Relaxed point defects in MoTiTc (Cmmm)

Each is one defect in a periodic cell, named by the atoms that it adds and removes. Nearby atoms may have rearranged, and its site needn't be the most stable one. Unless it was free, the lattice is the bulk crystal's, which may come from another functional.

One Ti vacancy (Mo18Tc18Ti17), relaxed in r2SCAN:
53
Lattice="0 0 9.3156 -6.5467 -6.6751 0 6.5467 -6.6751 0" pbc="T T T"
Ti -2.188 -11.079 -0.001
Ti 2.188 -11.079 -0.001
Ti -2.17 -2.266 0.004
Ti 2.17 -2.266 0.004
Tc 0 -11.109 1.534
Tc -2.173 -8.872 1.542
Tc 2.173 -8.872 1.542
Mo 0 -6.698 1.515
Tc -2.172 -4.474 1.542
Tc 2.172 -4.474 1.542
Mo -4.357 -6.668 1.551
Mo 4.357 -6.668 1.551
Tc 0 -2.196 1.551
Mo 0 -13.347 3.108
Ti -2.179 -11.067 3.102
Ti 2.179 -11.067 3.102
Ti 0 -8.93 3.12
Mo -2.194 -6.668 3.099
Mo 2.194 -6.668 3.099
Ti 0 -4.406 3.1
Ti -2.174 -2.271 3.103
Ti 2.174 -2.271 3.103
Mo 0 -6.67 4.643
Tc 0 -11.143 4.654
Tc -2.179 -8.865 4.667
Tc 2.179 -8.865 4.667
Mo -4.355 -6.668 4.657
Mo 4.355 -6.668 4.657
Tc -2.175 -4.471 4.662
Tc 2.175 -4.471 4.662
Tc 0 -2.192 4.654
Mo 0 -13.344 6.211
Ti -2.169 -11.065 6.204
Ti 2.169 -11.065 6.204
Ti 0 -8.881 6.227
Mo -2.177 -6.666 6.223
Mo 2.177 -6.666 6.223
Ti 0 -4.455 6.231
Ti -2.167 -2.274 6.202
Ti 2.167 -2.274 6.202
Tc 0 -11.108 7.768
Tc -2.151 -8.838 7.778
Tc 2.151 -8.838 7.778
Mo -4.358 -6.671 7.758
Mo 4.358 -6.671 7.758
Tc -2.19 -4.485 7.758
Tc 2.19 -4.485 7.758
Tc 0 -2.217 7.757
Mo 0 -13.339 9.312
Mo 0 -8.888 9.305
Mo -2.172 -6.659 9.281
Mo 2.172 -6.659 9.281
Ti 0 -4.444 9.282

One Mo vacancy (Mo17Tc18Ti18), relaxed in r2SCAN:
53
Lattice="0 0 9.3156 -6.5467 -6.6751 0 6.5467 -6.6751 0" pbc="T T T"
Ti -4.364 -8.894 0.022
Mo -6.536 -6.675 0.026
Mo -2.193 -6.675 0.026
Mo 2.182 -6.675 0.002
Ti -4.364 -4.456 0.022
Tc -0.002 -11.174 1.553
Tc -2.18 -8.851 1.553
Tc 2.182 -8.902 1.553
Mo -0.005 -6.675 1.553
Mo 4.369 -6.675 1.553
Tc -2.18 -4.499 1.553
Tc 2.182 -4.448 1.553
Tc -0.002 -2.176 1.553
Ti -2.193 -11.073 3.109
Ti 0.011 -8.953 3.109
Ti -4.364 -8.894 3.083
Mo -6.536 -6.675 3.079
Mo -2.193 -6.675 3.079
Mo 2.182 -6.675 3.103
Ti -4.364 -4.456 3.083
Ti 0.011 -4.398 3.109
Ti -2.193 -2.277 3.109
Tc 0.006 -11.155 4.649
Tc -2.188 -8.871 4.649
Tc -2.188 -4.48 4.649
Tc 0.006 -2.196 4.649
Tc 2.182 -8.877 4.659
Mo -4.364 -6.675 4.658
Mo -0.012 -6.675 4.654
Mo 4.376 -6.675 4.654
Tc 2.182 -4.473 4.659
Ti -2.186 -11.072 6.21
Ti 2.182 -11.087 6.21
Ti 0.004 -8.953 6.21
Mo -2.173 -6.675 6.21
Mo 2.182 -6.675 6.21
Mo 6.537 -6.675 6.21
Ti 0.004 -4.397 6.21
Ti -2.186 -2.278 6.21
Ti 2.182 -2.263 6.21
Tc 0.006 -11.155 7.772
Tc -2.188 -8.871 7.772
Tc 2.182 -8.877 7.762
Mo -4.364 -6.675 7.763
Mo -0.012 -6.675 7.766
Mo 4.376 -6.675 7.766
Tc -2.188 -4.48 7.772
Tc 2.182 -4.473 7.762
Tc 0.006 -2.196 7.772
Ti -2.193 -11.073 9.312
Ti 0.011 -8.953 9.312
Ti 0.011 -4.398 9.312
Ti -2.193 -2.277 9.312

One Tc vacancy (Mo18Tc17Ti18), relaxed in r2SCAN:
53
Lattice="0 0 9.3156 -6.5467 -6.6751 0 6.5467 -6.6751 0" pbc="T T T"
Mo 0 -13.34 0.011
Ti -2.16 -11.07 0.01
Ti 2.16 -11.07 0.01
Ti 0 -8.975 0.023
Ti 0 -4.404 0.002
Tc -2.208 -8.856 1.553
Tc 2.208 -8.856 1.553
Mo -4.391 -6.672 1.553
Mo 0 -6.69 1.553
Mo 4.391 -6.672 1.553
Tc -2.203 -4.476 1.553
Tc 2.203 -4.476 1.553
Tc 0 -2.209 1.553
Mo 0 -13.34 3.095
Ti -2.16 -11.07 3.095
Ti 2.16 -11.07 3.095
Ti 0 -8.975 3.082
Mo -2.181 -6.669 3.109
Mo 2.181 -6.669 3.109
Ti 0 -4.404 3.104
Ti -2.177 -2.268 3.107
Ti 2.177 -2.268 3.107
Tc -2.176 -8.884 4.65
Tc 2.176 -8.884 4.65
Tc 0 -11.154 4.66
Mo -4.371 -6.669 4.65
Mo 0 -6.682 4.652
Mo 4.371 -6.669 4.65
Tc -2.184 -4.475 4.656
Tc 2.184 -4.475 4.656
Tc 0 -2.191 4.654
Ti -2.19 -11.083 6.21
Ti 2.19 -11.083 6.21
Ti 0 -8.944 6.21
Mo -2.188 -6.682 6.21
Mo 2.188 -6.682 6.21
Ti 0 -4.415 6.21
Ti -2.181 -2.269 6.21
Ti 2.181 -2.269 6.21
Mo 0 -0.004 6.21
Tc 0 -11.154 7.761
Tc -2.176 -8.884 7.771
Tc 2.176 -8.884 7.771
Mo -4.371 -6.669 7.771
Mo 0 -6.682 7.769
Mo 4.371 -6.669 7.771
Tc -2.184 -4.475 7.765
Tc 2.184 -4.475 7.765
Tc 0 -2.191 7.767
Mo -2.181 -6.669 9.312
Mo 2.181 -6.669 9.312
Ti -2.177 -2.268 9.314
Ti 2.177 -2.268 9.314
